Relaxed structures: P6/mmm HfB2(10-11) on F-43m GaP(110)

6 cells of HfB2(10-11) on 4 of GaP(110), with [11-2-3] along [1-1-1]; the film is strained by +0.6% and +0.1% in the plane and +0.1% along its normal. The learned potential PET-MAD placed the film on the substrate, for up to three pairs of terminations. DFT then relaxed up to 6 Å on each side of the interface, with the rest of the substrate held and the rest of the film rigid, and the same atoms of each slab alone.

The interface (72 B, 40 Ga, 36 Hf and 40 P atoms), relaxed in r2SCAN+rVV10:
188
Lattice="7.6854 5.4344 0 -7.6854 5.4344 0 0 0 44.8" pbc="T T F"
P -0.006 1.202 7.1
P -3.849 6.637 7.1
P -0.006 6.637 7.1
P 3.837 6.637 7.1
Ga -1.927 2.338 7.7
Ga 1.916 2.338 7.7
Ga -1.927 7.773 7.7
Ga 1.915 7.773 7.7
Ga -0.001 0.001 9.149
Ga -3.843 5.435 9.149
Ga -0.001 5.435 9.149
Ga 3.842 5.435 9.149
P -5.766 4.078 9.235
P -1.923 4.078 9.235
P 1.919 4.078 9.235
P 5.762 4.078 9.235
P -0.001 1.336 11.126
P -3.843 6.77 11.126
P -0.001 6.77 11.126
P 3.842 6.77 11.126
Ga -1.92 2.704 11.164
Ga 1.922 2.704 11.164
Ga -1.92 8.138 11.164
Ga 1.922 8.138 11.164
Ga 0 0 13.062
P -5.764 4.076 13.062
P -1.921 4.076 13.062
P 1.921 4.076 13.062
P 5.764 4.076 13.062
Ga -3.843 5.434 13.062
Ga 0 5.434 13.062
Ga 3.843 5.434 13.062
P 0 1.359 14.984
Ga -1.921 2.717 14.984
Ga 1.921 2.717 14.984
P -3.843 6.793 14.984
P 0 6.793 14.984
P 3.843 6.793 14.984
Ga -1.921 8.152 14.984
Ga 1.921 8.152 14.984
Ga 0 0 16.905
P -5.764 4.076 16.905
P -1.921 4.076 16.905
P 1.921 4.076 16.905
P 5.764 4.076 16.905
Ga -3.843 5.434 16.905
Ga 0 5.434 16.905
Ga 3.843 5.434 16.905
P 0 1.359 18.826
Ga -1.921 2.717 18.826
Ga 1.921 2.717 18.826
P -3.843 6.793 18.826
P 0 6.793 18.826
P 3.843 6.793 18.826
Ga -1.921 8.152 18.826
Ga 1.921 8.152 18.826
P -5.765 4.098 20.714
P 1.947 4.133 20.674
Ga -3.841 5.438 20.72
Ga -0.008 5.388 20.708
Ga 7.647 5.438 20.747
P -1.955 4.077 20.771
Ga 3.872 5.5 20.823
P -1.928 9.498 20.782
Ga 1.853 2.702 22.481
P -0.133 1.483 22.573
P 0.052 6.722 22.623
P -3.877 6.851 22.578
Ga 1.898 8.169 22.615
Ga -1.86 8.076 22.664
Ga -2.022 2.875 22.809
P 3.856 6.777 22.87
P 1.695 9.626 24.411
P 2.01 3.767 24.487
Ga -4.216 5.629 24.514
Ga 0.01 0.446 24.644
Ga 4.009 5.034 24.601
Ga 0.727 5.749 24.607
P -1.561 9.225 24.708
P -2.143 4.347 24.847
B -0.178 1.749 26.469
B -2.757 3.56 26.523
B -1.56 8.188 26.461
B -5.228 5.461 26.622
B 1.089 6.366 26.552
B 3.64 4.609 26.711
Hf 2.231 2.526 26.819
Hf -0.309 4.318 26.816
Hf 0.994 8.867 26.825
Hf 6.034 5.259 26.893
Hf -2.877 6.151 26.905
Hf 3.494 7.037 26.894
B -1.784 2.239 27.148
B -0.518 6.866 27.149
B -4.315 4.081 27.22
B -6.843 5.897 27.207
B -3.113 8.63 27.198
B 2.066 5.034 27.284
B 1.408 4.075 28.635
B -1.144 5.912 28.608
B 5.256 6.809 28.641
B -3.712 7.723 28.645
B 2.699 8.615 28.64
B 0.156 10.413 28.626
Hf -0.026 2.013 28.956
Hf -2.577 3.854 28.974
Hf 3.804 4.773 29.047
Hf -5.14 5.666 29.029
Hf 1.237 6.58 28.99
Hf -1.319 8.393 28.966
B 2.366 2.717 29.339
B -0.192 4.526 29.314
B 6.212 5.433 29.334
B -2.752 6.343 29.334
B 3.651 7.251 29.338
B 1.091 9.059 29.34
B 1.718 1.804 30.778
B -0.841 3.614 30.767
B 5.574 4.523 30.787
B -3.396 5.427 30.782
B 2.999 6.336 30.784
B 0.442 8.145 30.776
Hf 1.55 4.291 31.132
Hf -1.002 6.106 31.118
Hf 5.409 7.015 31.133
Hf -3.561 7.913 31.137
Hf 2.844 8.819 31.136
Hf 0.279 10.631 31.132
B 0.118 2.253 31.489
B -2.444 4.064 31.489
B 3.96 4.97 31.489
B -5.006 5.876 31.489
B 1.399 6.782 31.489
B -1.163 8.593 31.489
B -0.53 1.337 32.917
B -3.092 3.148 32.917
B 3.313 4.054 32.917
B -5.654 4.96 32.917
B 0.751 5.866 32.917
B -1.811 7.677 32.917
Hf 1.874 2.019 33.263
Hf -0.688 3.83 33.263
Hf 5.717 4.736 33.263
Hf -3.25 5.642 33.263
Hf 3.155 6.547 33.263
Hf 0.593 8.359 33.263
B -2.133 1.787 33.614
B -4.695 3.598 33.614
B 1.71 4.504 33.614
B -7.256 5.41 33.614
B -0.852 6.316 33.614
B -3.414 8.127 33.614
B 1.062 3.59 35.064
B -1.499 5.402 35.064
B 4.905 6.308 35.064
B -4.061 7.213 35.064
B 2.343 8.119 35.064
B -0.218 9.931 35.064
Hf -0.387 1.54 35.364
Hf -2.949 3.351 35.364
Hf 3.455 4.257 35.364
Hf -5.511 5.163 35.364
Hf 0.894 6.069 35.364
Hf -1.668 7.88 35.364
B 2.009 2.21 35.749
B -0.553 4.022 35.749
B 5.852 4.928 35.749
B -3.115 5.833 35.749
B 3.29 6.739 35.749
B 0.728 8.551 35.749
B 1.345 1.27 37.286
B -1.217 3.082 37.286
B 5.187 3.987 37.286
B -3.779 4.893 37.286
B 2.626 5.799 37.286
B 0.064 7.61 37.286
Hf 1.187 3.761 37.498
Hf -1.375 5.573 37.498
Hf 5.029 6.479 37.498
Hf -3.937 7.384 37.498
Hf 2.468 8.29 37.498
Hf -0.094 10.101 37.498
B -0.302 1.659 37.755
B -2.864 3.47 37.755
B 3.541 4.376 37.755
B -5.425 5.282 37.755
B 0.979 6.187 37.755
B -1.583 7.999 37.755

The strained slab of P6/mmm HfB2(10-11) alone (72 B and 36 Hf atoms), relaxed in r2SCAN+rVV10:
108
Lattice="7.6854 5.4344 0 -7.6854 5.4344 0 0 0 25.6" pbc="T T F"
B -0.113 1.979 7.214
B -2.674 3.791 7.214
B 3.73 4.696 7.214
B -5.236 5.602 7.214
B 1.168 6.508 7.214
B -1.394 8.319 7.214
Hf 2.223 2.564 7.462
Hf -0.339 4.376 7.462
Hf 6.066 5.282 7.462
Hf -2.901 6.187 7.462
Hf 3.504 7.093 7.462
Hf 0.942 8.905 7.462
B -1.762 2.357 7.714
B -4.324 4.168 7.714
B 2.081 5.074 7.714
B -6.886 5.98 7.714
B -0.481 6.886 7.714
B -3.043 8.697 7.714
B 1.408 4.127 9.213
B -1.154 5.938 9.213
B 5.251 6.844 9.213
B -3.716 7.75 9.213
B 2.689 8.655 9.213
B 0.127 10.467 9.213
Hf -0.038 2.083 9.619
Hf -2.599 3.894 9.619
Hf 3.805 4.8 9.619
Hf -5.161 5.706 9.619
Hf 1.243 6.612 9.619
Hf -1.318 8.423 9.619
B 2.359 2.753 9.924
B -0.203 4.565 9.924
B 6.201 5.47 9.924
B -2.765 6.376 9.924
B 3.64 7.282 9.924
B 1.078 9.093 9.924
B 1.714 1.843 11.383
B -0.848 3.654 11.383
B 5.557 4.56 11.383
B -3.41 5.466 11.383
B 2.995 6.372 11.383
B 0.433 8.183 11.384
Hf 1.547 4.321 11.726
Hf -1.015 6.133 11.726
Hf 5.389 7.038 11.726
Hf -3.577 7.944 11.726
Hf 2.827 8.85 11.726
Hf 0.265 10.661 11.726
B 0.107 2.287 12.089
B -2.454 4.098 12.089
B 3.95 5.004 12.089
B -5.016 5.909 12.089
B 1.388 6.815 12.089
B -1.174 8.627 12.089
B -0.54 1.371 13.517
B -3.102 3.182 13.517
B 3.303 4.088 13.517
B -5.664 4.993 13.517
B 0.741 5.899 13.517
B -1.821 7.711 13.517
Hf 1.864 2.052 13.864
Hf -0.698 3.864 13.864
Hf 5.706 4.769 13.864
Hf -3.26 5.675 13.864
Hf 3.145 6.581 13.864
Hf 0.583 8.392 13.864
B -2.143 1.82 14.214
B -4.705 3.632 14.214
B 1.7 4.537 14.214
B -7.267 5.443 14.214
B -0.862 6.349 14.214
B -3.424 8.16 14.214
B 1.052 3.624 15.664
B -1.51 5.435 15.664
B 4.895 6.341 15.664
B -4.072 7.247 15.664
B 2.333 8.152 15.664
B -0.229 9.964 15.664
Hf -0.398 1.573 15.964
Hf -2.959 3.385 15.964
Hf 3.445 4.291 15.964
Hf -5.521 5.196 15.964
Hf 0.883 6.102 15.964
Hf -1.679 7.913 15.964
B 1.999 2.244 16.35
B -0.563 4.055 16.35
B 5.841 4.961 16.35
B -3.125 5.867 16.35
B 3.28 6.773 16.35
B 0.718 8.584 16.35
B 1.334 1.304 17.886
B -1.227 3.115 17.886
B 5.177 4.021 17.886
B -3.789 4.927 17.886
B 2.615 5.832 17.886
B 0.053 7.644 17.886
Hf 1.176 3.795 18.099
Hf -1.386 5.606 18.099
Hf 5.019 6.512 18.099
Hf -3.947 7.418 18.099
Hf 2.457 8.323 18.099
Hf -0.105 10.135 18.099
B -0.312 1.692 18.355
B -2.874 3.503 18.355
B 3.531 4.409 18.355
B -5.436 5.315 18.355
B 0.969 6.221 18.355
B -1.593 8.032 18.355
